Relaxed point defects in MgAl4Ga3Li7O15 (C2/m)

Each is one defect in a periodic cell, named by the atoms that it adds and removes. Nearby atoms may have rearranged, and its site needn't be the most stable one. Unless it was free, the lattice is the bulk crystal's, which may come from another functional.

One Ga vacancy (Al16Ga11Li28Mg4O60, net moment 3 μB), relaxed in r2SCAN:
119
Lattice="1.6418 0 9.5241 7.4287 -7.1347 -0.0076 16.4991 0 9.5088" pbc="T T T"
O 5.8 -4.291 1.022
O 3.289 -2.805 1.046
Li 6.679 -5.679 2.33
Li 4.17 -1.371 2.303
Li 6.683 -2.934 2.428
Li 1.507 0 2.39
O 9.849 -5.713 3.686
O 7.47 -4.301 3.713
O 4.958 -2.809 3.681
O 7.385 -1.516 3.695
O 2.421 -1.422 3.694
O 5.001 0 3.686
Al 13.24 -5.713 4.708
Ga 5.786 -4.266 4.749
Ga 10.71 -4.273 4.736
Al 5.812 -1.422 4.716
Ga 3.297 0 4.722
Al 8.247 -5.709 4.752
Al 8.25 -2.835 4.758
Mg 8.246 0 4.752
O 11.608 -5.716 5.795
O 9.025 -4.299 5.776
O 14.052 -4.324 5.777
O 6.623 -2.811 5.785
O 11.545 -2.81 5.792
O 9.118 -1.506 5.804
O 4.18 -1.419 5.802
O 1.6 0 5.79
O 6.496 0 5.812
Li 14.889 -5.711 7.145
Li 7.437 -4.281 7.139
Li 12.35 -4.222 7.116
Li 4.922 -2.913 7.123
Li 14.866 -2.854 7.132
Li 9.855 -2.841 7.122
Li 12.386 -1.426 7.127
Li 9.941 0 7.052
Li 9.802 -5.69 7.158
Li 7.461 -1.424 7.153
Mg 5.011 0 7.202
O 18.104 -5.711 8.448
O 13.039 -5.617 8.386
O 13.193 -2.799 8.448
O 5.611 -1.518 8.394
O 3.371 0 8.422
O 8.194 -5.616 8.461
O 10.65 -4.296 8.466
O 15.707 -4.321 8.467
O 8.278 -2.813 8.474
O 15.623 -1.518 8.453
O 10.675 -1.423 8.455
O 8.35 0 8.491
O 13.245 0 8.457
Ga 14.007 -4.353 9.447
Al 11.51 -5.696 9.475
Al 16.502 -5.726 9.505
Al 21.486 -5.697 9.464
Al 9.05 -4.279 9.503
Ga 18.962 -4.265 9.502
Ga 11.533 -2.87 9.51
Al 16.478 -2.855 9.495
Ga 6.578 -2.782 9.455
Al 4.081 -1.439 9.483
Al 9.073 -1.409 9.513
Al 14.057 -1.438 9.472
Mg 1.639 0 9.507
Ga 11.546 0 9.478
O 17.264 -4.305 10.539
O 9.835 -2.83 10.546
O 14.871 -2.844 10.539
O 17.37 -1.503 10.548
O 14.945 -5.71 10.575
O 19.86 -5.711 10.567
O 9.941 -5.632 10.556
O 12.359 -4.33 10.562
O 7.516 -1.425 10.583
O 12.432 -1.424 10.575
O 4.801 0 10.555
O 9.881 0 10.562
O 14.743 0 10.568
Li 13.24 -5.763 11.82
Li 15.75 -1.455 11.846
Li 18.04 -5.684 11.923
Li 10.723 -4.319 11.875
Li 15.753 -4.201 11.945
Li 20.636 -4.192 11.856
Li 13.207 -2.942 11.864
Li 18.152 -2.816 11.867
Li 10.612 -1.451 11.93
Li 8.249 0 11.886
Mg 13.191 0 11.886
O 21.39 -5.716 13.189
O 16.455 -5.619 13.212
O 14.028 -4.325 13.198
O 18.941 -4.325 13.223
O 11.513 -2.81 13.231
O 16.54 -2.833 13.229
O 13.961 -1.419 13.197
O 11.646 0 13.208
O 16.526 0 13.225
Al 19.754 -5.707 14.286
Al 17.321 -4.3 14.275
Ga 14.856 -2.868 14.265
Ga 19.78 -2.861 14.253
Al 12.325 -1.428 14.293
Al 17.318 -1.425 14.268
Ga 14.846 0 14.3
O 23.138 -5.706 15.309
O 18.188 -5.628 15.321
O 20.615 -4.324 15.308
O 18.095 -2.836 15.293
O 15.709 -1.429 15.317
O 13.145 0 15.316
Li 21.456 -5.709 16.643
Li 18.926 -4.294 16.638
Li 18.872 -1.445 16.675
Li 16.513 0 16.679
O 22.263 -4.336 17.965
O 19.72 -2.838 17.982
